Relaxed structures: R-3m AgScO2(01-12) on P42/mnm SnO2(100)

3 cells of AgScO2(01-12) on 4 of SnO2(100), with [01-1-1] along [001]; the film is strained by −0.8% and −1.0% in the plane and +0.8% along its normal. The learned potential PET-MAD placed the film on the substrate, for up to three pairs of terminations. DFT then relaxed up to 6 Å on each side of the interface, with the rest of the substrate held and the rest of the film rigid, and the same atoms of each slab alone.

The interface (21 Ag, 106 O, 21 Sc and 32 Sn atoms), relaxed in r2SCAN+rVV10:
180
Lattice="6.4097 0 0 0 9.5039 0 0 0 50.4" pbc="T T F"
O 3.204 1.725 6.624
O 6.409 1.725 6.624
O 3.204 6.477 6.624
O 6.409 6.477 6.624
Sn 1.601 2.321 7.659
Sn 4.806 2.321 7.659
Sn 1.601 7.073 7.659
Sn 4.806 7.073 7.659
O 0 3.425 8.518
O 3.205 3.425 8.518
O 0 8.177 8.518
O 3.205 8.177 8.518
O 1.601 0.973 9.176
O 4.806 0.973 9.176
O 1.601 5.725 9.176
O 4.806 5.725 9.176
Sn 3.203 0.005 10.06
Sn 6.408 0.005 10.06
Sn 3.203 4.757 10.06
Sn 6.408 4.757 10.06
O 1.601 3.822 10.968
O 4.806 3.822 10.968
O 1.601 8.574 10.968
O 4.806 8.574 10.968
O 0 1.451 11.52
O 3.205 1.451 11.52
O 0 6.203 11.52
O 3.205 6.203 11.52
Sn 1.602 2.376 12.432
Sn 4.807 2.376 12.432
Sn 1.602 7.128 12.432
Sn 4.807 7.128 12.432
O 0 3.3 13.356
O 3.205 3.3 13.356
O 0 8.052 13.356
O 3.205 8.052 13.356
O 1.602 0.923 13.885
O 4.807 0.923 13.885
O 1.602 5.676 13.885
O 4.807 5.676 13.885
Sn 0 0 14.808
Sn 3.205 0 14.808
Sn 0 4.752 14.808
Sn 3.205 4.752 14.808
O 1.602 3.828 15.732
O 4.807 3.828 15.732
O 1.602 8.58 15.732
O 4.807 8.58 15.732
O 0 1.452 16.261
O 3.205 1.452 16.261
O 0 6.204 16.261
O 3.205 6.204 16.261
Sn 1.602 2.376 17.184
Sn 4.807 2.376 17.184
Sn 1.602 7.128 17.184
Sn 4.807 7.128 17.184
O 0 3.3 18.108
O 3.205 3.3 18.108
O 0 8.052 18.108
O 3.205 8.052 18.108
O 1.602 0.923 18.637
O 4.807 0.923 18.637
O 1.602 5.676 18.637
O 4.807 5.676 18.637
Sn 0 0 19.56
Sn 3.205 0 19.56
Sn 0 4.752 19.56
Sn 3.205 4.752 19.56
O 1.611 8.562 20.412
O 4.798 8.569 20.415
O 1.609 3.809 20.496
O 4.799 3.807 20.493
O 3.203 6.218 20.967
O 6.407 6.17 21.013
O 0.003 1.393 21.12
O 3.199 1.415 21.094
Sn 1.617 7.141 21.862
Sn 4.788 7.154 21.859
Sn 1.627 2.38 22.014
Sn 4.778 2.383 22.003
O 0.005 8.158 22.59
O 3.195 8.149 22.748
O 6.407 3.328 22.818
O 3.2 3.379 22.947
O 1.617 5.821 23.397
O 4.775 5.842 23.378
O 4.785 1.04 23.6
O 1.621 1.034 23.654
Sn 6.394 4.821 24.135
Sn 6.401 9.359 24.159
Sn 3.23 9.303 24.445
Sn 3.211 4.906 24.492
O 1.46 8.337 25.066
O 4.946 8.379 25.081
O 1.46 4.126 25.282
O 4.931 4.214 25.311
O 3.007 6.199 26.223
O 3.104 0.189 26.472
O 3.147 3.2 27.01
Ag 5.001 6.391 27.085
Sc 1.846 7.905 27.084
Sc 1.875 4.705 27.287
Ag 5.061 0.091 27.354
Sc 2.023 1.659 27.396
Ag 5.101 3.124 27.472
O 0.702 0.01 27.805
O 0.626 6.38 27.762
O 0.673 3.129 27.918
O 2.38 7.915 29.153
O 2.337 4.801 29.324
O 2.376 1.569 29.376
Ag 4.337 7.915 29.825
Ag 4.357 1.581 29.944
Sc 1.12 3.188 29.94
Ag 4.323 4.785 29.902
Sc 1.105 6.362 29.862
Sc 1.121 9.489 29.876
O 6.328 1.575 30.526
O 6.298 4.779 30.515
O 6.299 7.931 30.502
O 1.623 0.019 31.955
O 1.623 3.187 31.955
O 1.623 6.355 31.955
Ag 3.594 0.001 32.559
Sc 0.389 1.585 32.563
Ag 3.594 3.169 32.559
Sc 0.389 4.753 32.563
Ag 3.594 6.337 32.559
Sc 0.389 7.921 32.563
O 5.561 3.151 33.169
O 5.561 6.319 33.169
O 5.561 9.487 33.169
O 0.837 1.603 34.632
O 0.837 4.771 34.632
O 0.837 7.939 34.632
Sc 6.013 0.002 35.24
Ag 2.808 1.585 35.237
Sc 6.013 3.169 35.24
Ag 2.808 4.753 35.237
Sc 6.013 6.337 35.24
Ag 2.808 7.921 35.237
O 4.775 1.567 35.846
O 4.775 4.735 35.846
O 4.775 7.903 35.846
O 0.051 0.019 37.31
O 0.051 3.187 37.31
O 0.051 6.355 37.31
Ag 2.022 0.001 37.914
Sc 5.227 1.585 37.917
Ag 2.022 3.169 37.914
Sc 5.227 4.753 37.917
Ag 2.022 6.337 37.914
Sc 5.227 7.921 37.917
O 3.989 3.151 38.524
O 3.989 6.319 38.524
O 3.989 9.487 38.524
O 5.701 1.577 39.958
O 5.701 4.745 39.958
O 5.701 7.913 39.958
Ag 1.264 1.572 40.52
Ag 1.264 4.74 40.52
Ag 1.264 7.908 40.52
Sc 4.509 3.161 40.597
Sc 4.509 6.329 40.597
Sc 4.509 9.497 40.597
O 3.228 1.576 41.133
O 3.228 4.744 41.133
O 3.228 7.912 41.133
O 4.869 3.159 42.673
O 4.869 6.327 42.673
O 4.869 9.495 42.673
Sc 3.482 1.577 43.144
Sc 3.482 4.745 43.144
Sc 3.482 7.913 43.144
Ag 0.476 3.162 43.152
Ag 0.476 6.33 43.152
Ag 0.476 9.498 43.152
O 2.434 3.16 43.774
O 2.434 6.328 43.774
O 2.434 9.496 43.774

The strained slab of R-3m AgScO2(01-12) alone (21 Ag, 42 O and 21 Sc atoms), relaxed in r2SCAN+rVV10:
84
Lattice="6.4097 0 0 0 9.5039 0 0 0 30.24" pbc="T T F"
O 3.144 0.015 6.592
O 3.143 3.183 6.592
O 3.144 6.351 6.592
Ag 5.096 0.015 7.225
Sc 2.091 1.599 7.209
Ag 5.095 3.183 7.225
Sc 2.092 4.767 7.209
Ag 5.096 6.351 7.225
Sc 2.092 7.935 7.209
O 0.699 0.015 7.68
O 0.699 3.183 7.681
O 0.699 6.351 7.68
O 2.347 1.599 9.222
O 2.348 4.767 9.222
O 2.347 7.935 9.222
Sc 1.066 0.015 9.76
Ag 4.311 1.598 9.83
Sc 1.067 3.183 9.76
Ag 4.31 4.766 9.83
Sc 1.066 6.351 9.76
Ag 4.31 7.934 9.831
O 6.282 1.599 10.396
O 6.282 4.766 10.396
O 6.282 7.934 10.396
O 1.591 0.024 11.836
O 1.591 3.192 11.836
O 1.591 6.36 11.836
Ag 3.561 0.006 12.44
Sc 0.357 1.591 12.443
Ag 3.561 3.174 12.44
Sc 0.357 4.758 12.443
Ag 3.561 6.342 12.44
Sc 0.357 7.926 12.443
O 5.529 3.156 13.05
O 5.529 6.324 13.05
O 5.529 9.492 13.05
O 0.805 1.608 14.513
O 0.805 4.776 14.513
O 0.805 7.944 14.513
Sc 5.981 0.007 15.121
Ag 2.775 1.59 15.117
Sc 5.981 3.175 15.121
Ag 2.775 4.758 15.117
Sc 5.981 6.343 15.121
Ag 2.775 7.926 15.117
O 4.743 1.572 15.727
O 4.743 4.74 15.727
O 4.743 7.908 15.727
O 0.019 0.024 17.19
O 0.019 3.192 17.19
O 0.019 6.36 17.19
Ag 1.989 0.006 17.795
Sc 5.195 1.591 17.798
Ag 1.989 3.174 17.795
Sc 5.195 4.758 17.798
Ag 1.989 6.342 17.795
Sc 5.195 7.926 17.798
O 3.957 3.156 18.404
O 3.957 6.324 18.404
O 3.957 9.492 18.404
O 5.668 1.582 19.839
O 5.668 4.75 19.839
O 5.668 7.918 19.839
Ag 1.231 1.577 20.401
Ag 1.231 4.745 20.401
Ag 1.231 7.913 20.401
Sc 4.476 3.166 20.477
Sc 4.476 6.334 20.477
Sc 4.476 9.502 20.477
O 3.195 1.581 21.013
O 3.195 4.749 21.013
O 3.195 7.917 21.013
O 4.836 3.164 22.553
O 4.836 6.332 22.553
O 4.836 9.5 22.553
Sc 3.45 1.582 23.024
Ag 0.444 3.167 23.033
Sc 3.45 4.75 23.024
Ag 0.444 6.335 23.033
Sc 3.45 7.918 23.024
Ag 0.444 9.503 23.033
O 2.401 3.165 23.654
O 2.401 6.333 23.654
O 2.401 9.501 23.654
